Relaxed crystal structures

Ca3SnN (Pm-3m), relaxed in PBE:
{"group": "Pm-3m", "cell": {"a": 4.905}, "sites": [["Ca", "3c", 0, 0.5, 0.5], ["Sn", "1a", 0, 0, 0], ["N", "1b", 0.5, 0.5, 0.5]]}

Ca4In2N (I41/amd), relaxed in PBE:
{"group": "I4_1/amd", "origin": 1, "cell": {"a": 4.924, "c": 29.166}, "sites": [["N", "4a", 0, 0, 0], ["Ca", "8e", 0, 0, 0.0811], ["Ca", "8e", 0, 0, 0.2491], ["In", "8e", 0, 0, 0.4105]]}

Ca4Bi2N (I4/mmm), relaxed in PBE:
{"group": "I4/mmm", "cell": {"a": 4.856, "c": 16.307}, "sites": [["N", "2a", 0, 0, 0], ["Ca", "4c", 0, 0.5, 0], ["Ca", "4e", 0, 0, 0.1539], ["Bi", "4e", 0, 0, 0.3565]]}
